Relaxed structures: P63/mmc WSe2(0001) on F-43m GaSb(110)

11 cells of WSe2(0001) on 4 of GaSb(110), with [5-4-10] along [1-10]; the film is strained by +4.2% and −2.3% in the plane and +0.0% along its normal. The learned potential PET-MAD placed the film on the substrate, for up to three pairs of terminations. DFT then relaxed up to 6 Å on each side of the interface, with the rest of the substrate held and the rest of the film rigid, and the same atoms of each slab alone.

The interface (44 Ga, 44 Sb, 88 Se and 44 W atoms), relaxed in r2SCAN+rVV10:
220
Lattice="8.6404 0 0 0 12.2194 0 0 0 64" pbc="T T F"
Sb 2.155 1.736 7.695
Sb 6.475 1.736 7.695
Sb 2.155 7.846 7.695
Sb 6.475 7.846 7.695
Ga 4.313 0.458 8.475
Ga 8.633 0.458 8.475
Ga 4.313 6.568 8.475
Ga 8.633 6.568 8.475
Ga 2.165 3.026 10.033
Ga 6.485 3.026 10.033
Ga 2.165 9.136 10.033
Ga 6.485 9.136 10.033
Sb 0.003 4.568 10.161
Sb 4.323 4.568 10.161
Sb 0.003 10.677 10.161
Sb 4.323 10.677 10.161
Ga 0.003 0.015 12.304
Ga 4.323 0.015 12.304
Sb 2.163 1.552 12.268
Sb 6.483 1.552 12.268
Ga 0.003 6.124 12.304
Ga 4.323 6.124 12.304
Sb 2.163 7.662 12.268
Sb 6.483 7.662 12.268
Ga 2.16 3.055 14.45
Ga 6.48 3.055 14.45
Sb 0 4.582 14.45
Sb 4.32 4.582 14.45
Ga 2.16 9.165 14.45
Ga 6.48 9.165 14.45
Sb 0 10.692 14.45
Sb 4.32 10.692 14.45
Ga 0 0 16.61
Ga 4.32 0 16.61
Sb 2.16 1.527 16.61
Sb 6.48 1.527 16.61
Ga 0 6.11 16.61
Ga 4.32 6.11 16.61
Sb 2.16 7.637 16.61
Sb 6.48 7.637 16.61
Ga 2.16 3.055 18.77
Ga 6.48 3.055 18.77
Sb 0 4.582 18.77
Sb 4.32 4.582 18.77
Ga 2.16 9.165 18.77
Ga 6.48 9.165 18.77
Sb 0 10.692 18.77
Sb 4.32 10.692 18.77
Ga 0 0 20.93
Ga 4.32 0 20.93
Sb 2.16 1.527 20.93
Sb 6.48 1.527 20.93
Ga 0 6.11 20.93
Ga 4.32 6.11 20.93
Sb 2.16 7.637 20.93
Sb 6.48 7.637 20.93
Ga 2.16 3.055 23.09
Ga 6.48 3.055 23.09
Sb 0 4.582 23.09
Sb 4.32 4.582 23.09
Ga 2.16 9.165 23.09
Ga 6.48 9.165 23.09
Sb 0 10.692 23.09
Sb 4.32 10.692 23.09
Ga 8.637 0 25.24
Sb 6.473 1.523 25.249
Ga 0.003 6.126 25.23
Ga 4.318 6.125 25.232
Ga 4.31 12.218 25.24
Sb 2.153 1.535 25.264
Sb 2.161 7.662 25.269
Sb 6.481 7.655 25.269
Ga 6.476 3.003 27.445
Sb 4.317 4.546 27.372
Sb 8.628 4.546 27.369
Sb 4.318 10.672 27.407
Sb 8.632 10.68 27.411
Ga 2.155 3.012 27.477
Ga 2.149 9.133 27.49
Ga 6.474 9.124 27.491
Ga 0.021 0.455 29.114
Ga 4.351 0.456 29.094
Ga 4.288 6.526 29.073
Ga 8.584 6.523 29.072
Sb 2.192 1.755 29.832
Sb 6.502 1.786 29.814
Sb 2.114 7.802 29.798
Sb 6.436 7.833 29.828
Se 6.293 0.992 33.219
Se 0.786 2.117 33.198
Se 3.945 3.229 33.174
Se 7.084 4.343 33.175
Se 1.585 5.457 33.18
Se 4.726 6.568 33.183
Se 7.887 7.678 33.195
Se 2.377 8.802 33.218
Se 5.512 9.904 33.193
Se 0.017 11.01 33.19
Se 3.159 12.113 33.195
W 2.655 1.76 34.837
W 5.797 2.869 34.839
W 0.295 3.982 34.838
W 3.441 5.086 34.834
W 6.586 6.2 34.834
W 4.232 8.425 34.85
W 7.368 9.533 34.844
W 8.153 0.642 34.857
W 1.095 7.313 34.851
W 1.867 10.649 34.86
W 5.007 11.749 34.864
Se 6.295 1.016 36.509
Se 0.801 2.128 36.498
Se 3.942 3.233 36.49
Se 7.083 4.346 36.49
Se 1.59 5.449 36.493
Se 4.731 6.558 36.49
Se 7.872 7.672 36.496
Se 2.377 8.788 36.511
Se 5.518 9.891 36.509
Se 0.009 11.005 36.508
Se 3.15 12.129 36.508
Se 8.187 0.649 39.725
Se 2.689 1.76 39.725
Se 5.831 2.871 39.725
Se 0.332 3.982 39.725
Se 3.474 5.092 39.725
Se 6.616 6.203 39.725
Se 1.118 7.314 39.725
Se 4.26 8.425 39.725
Se 7.402 9.536 39.725
Se 1.903 10.647 39.725
Se 5.045 11.757 39.725
W 6.332 1.014 41.38
W 0.834 2.125 41.38
W 3.976 3.236 41.38
W 7.118 4.346 41.38
W 1.619 5.457 41.38
W 4.761 6.568 41.38
W 7.903 7.679 41.38
W 2.405 8.79 41.38
W 5.547 9.901 41.38
W 0.048 11.012 41.38
W 3.19 12.122 41.38
Se 8.186 0.647 43.035
Se 2.688 1.758 43.035
Se 5.83 2.869 43.035
Se 0.331 3.98 43.035
Se 3.473 5.091 43.035
Se 6.615 6.201 43.035
Se 1.117 7.312 43.035
Se 4.259 8.423 43.035
Se 7.401 9.534 43.035
Se 1.902 10.645 43.035
Se 5.044 11.756 43.035
Se 6.333 1.007 46.274
Se 0.834 2.118 46.274
Se 3.976 3.228 46.274
Se 7.118 4.339 46.274
Se 1.619 5.45 46.274
Se 4.761 6.561 46.274
Se 7.904 7.672 46.274
Se 2.405 8.783 46.274
Se 5.547 9.893 46.274
Se 0.049 11.004 46.274
Se 3.191 12.115 46.274
W 8.188 0.642 47.928
W 2.689 1.752 47.928
W 5.831 2.863 47.928
W 0.333 3.974 47.928
W 3.475 5.085 47.928
W 6.617 6.196 47.928
W 1.118 7.307 47.928
W 4.26 8.418 47.928
W 7.402 9.528 47.928
W 1.904 10.639 47.928
W 5.046 11.75 47.928
Se 6.334 1.008 49.583
Se 0.835 2.118 49.583
Se 3.977 3.229 49.583
Se 7.119 4.34 49.583
Se 1.621 5.451 49.583
Se 4.763 6.562 49.583
Se 7.905 7.673 49.583
Se 2.406 8.784 49.583
Se 5.548 9.895 49.583
Se 0.05 11.005 49.583
Se 3.192 12.116 49.583
Se 8.226 0.672 52.916
Se 2.727 1.783 52.916
Se 5.869 2.894 52.916
Se 0.371 4.005 52.916
Se 3.513 5.116 52.916
Se 6.655 6.227 52.916
Se 1.156 7.337 52.916
Se 4.298 8.448 52.916
Se 7.44 9.559 52.916
Se 1.942 10.67 52.916
Se 5.084 11.781 52.916
W 6.368 1.036 54.566
W 0.869 2.147 54.566
W 4.011 3.258 54.566
W 7.153 4.369 54.566
W 1.655 5.48 54.566
W 4.797 6.59 54.566
W 7.939 7.701 54.566
W 2.44 8.812 54.566
W 5.582 9.923 54.566
W 0.084 11.034 54.566
W 3.226 12.145 54.566
Se 8.224 0.669 56.218
Se 2.726 1.78 56.218
Se 5.868 2.891 56.218
Se 0.369 4.002 56.218
Se 3.511 5.113 56.218
Se 6.653 6.224 56.218
Se 1.155 7.335 56.218
Se 4.297 8.445 56.218
Se 7.439 9.556 56.218
Se 1.94 10.667 56.218
Se 5.082 11.778 56.218

The strained slab of P63/mmc WSe2(0001) alone (88 Se and 44 W atoms), relaxed in r2SCAN+rVV10:
132
Lattice="8.6404 0 0 0 12.2194 0 0 0 38.4" pbc="T T F"
Se 6.301 1.036 7.661
Se 0.802 2.147 7.661
Se 3.944 3.258 7.661
Se 7.086 4.369 7.661
Se 1.588 5.48 7.661
Se 4.73 6.591 7.661
Se 7.872 7.702 7.661
Se 2.373 8.812 7.661
Se 5.515 9.923 7.661
Se 0.017 11.034 7.661
Se 3.159 12.145 7.661
W 8.156 0.672 9.314
W 2.658 1.783 9.314
W 5.8 2.894 9.314
W 0.301 4.005 9.314
W 3.443 5.115 9.314
W 6.585 6.226 9.314
W 1.087 7.337 9.314
W 4.229 8.448 9.314
W 7.37 9.559 9.314
W 1.872 10.67 9.314
W 5.014 11.781 9.314
Se 6.301 1.036 10.968
Se 0.803 2.147 10.968
Se 3.945 3.258 10.968
Se 7.087 4.369 10.968
Se 1.588 5.48 10.968
Se 4.73 6.591 10.968
Se 7.872 7.702 10.968
Se 2.374 8.812 10.968
Se 5.516 9.923 10.968
Se 0.017 11.034 10.968
Se 3.159 12.145 10.968
Se 8.184 0.7 14.272
Se 2.685 1.811 14.272
Se 5.827 2.922 14.272
Se 0.329 4.033 14.272
Se 3.471 5.144 14.272
Se 6.613 6.255 14.272
Se 1.114 7.365 14.272
Se 4.256 8.476 14.272
Se 7.398 9.587 14.272
Se 1.9 10.698 14.272
Se 5.042 11.809 14.272
W 6.328 1.065 15.927
W 0.83 2.176 15.927
W 3.972 3.287 15.927
W 7.114 4.398 15.927
W 1.615 5.509 15.927
W 4.758 6.62 15.927
W 7.899 7.73 15.927
W 2.401 8.841 15.927
W 5.543 9.952 15.927
W 0.044 11.063 15.927
W 3.187 12.174 15.927
Se 8.182 0.699 17.583
Se 2.684 1.81 17.583
Se 5.826 2.92 17.583
Se 0.327 4.031 17.583
Se 3.469 5.142 17.583
Se 6.611 6.253 17.583
Se 1.113 7.364 17.583
Se 4.255 8.475 17.583
Se 7.397 9.585 17.583
Se 1.898 10.696 17.583
Se 5.04 11.807 17.583
Se 6.329 1.058 20.821
Se 0.83 2.169 20.821
Se 3.972 3.28 20.821
Se 7.114 4.391 20.821
Se 1.616 5.502 20.821
Se 4.758 6.612 20.821
Se 7.9 7.723 20.821
Se 2.401 8.834 20.821
Se 5.543 9.945 20.821
Se 0.045 11.056 20.821
Se 3.187 12.167 20.821
W 8.184 0.693 22.476
W 2.686 1.804 22.476
W 5.828 2.915 22.476
W 0.329 4.026 22.476
W 3.471 5.137 22.476
W 6.613 6.247 22.476
W 1.115 7.358 22.476
W 4.257 8.469 22.476
W 7.399 9.58 22.476
W 1.9 10.691 22.476
W 5.042 11.802 22.476
Se 6.33 1.059 24.131
Se 0.832 2.17 24.131
Se 3.974 3.281 24.131
Se 7.116 4.392 24.131
Se 1.617 5.503 24.131
Se 4.759 6.613 24.131
Se 7.901 7.724 24.131
Se 2.403 8.835 24.131
Se 5.545 9.946 24.131
Se 0.046 11.057 24.131
Se 3.188 12.168 24.131
Se 8.222 0.724 27.463
Se 2.724 1.835 27.463
Se 5.866 2.946 27.463
Se 0.367 4.056 27.463
Se 3.509 5.167 27.463
Se 6.651 6.278 27.463
Se 1.153 7.389 27.463
Se 4.295 8.5 27.463
Se 7.437 9.611 27.463
Se 1.938 10.722 27.463
Se 5.08 11.832 27.463
W 6.364 1.088 29.113
W 0.866 2.199 29.113
W 4.008 3.309 29.113
W 7.15 4.42 29.113
W 1.651 5.531 29.113
W 4.793 6.642 29.113
W 7.935 7.753 29.113
W 2.437 8.864 29.113
W 5.579 9.975 29.113
W 0.08 11.085 29.113
W 3.222 12.196 29.113
Se 8.221 0.721 30.765
Se 2.722 1.832 30.765
Se 5.864 2.943 30.765
Se 0.366 4.054 30.765
Se 3.508 5.164 30.765
Se 6.65 6.275 30.765
Se 1.151 7.386 30.765
Se 4.293 8.497 30.765
Se 7.435 9.608 30.765
Se 1.937 10.719 30.765
Se 5.079 11.83 30.765
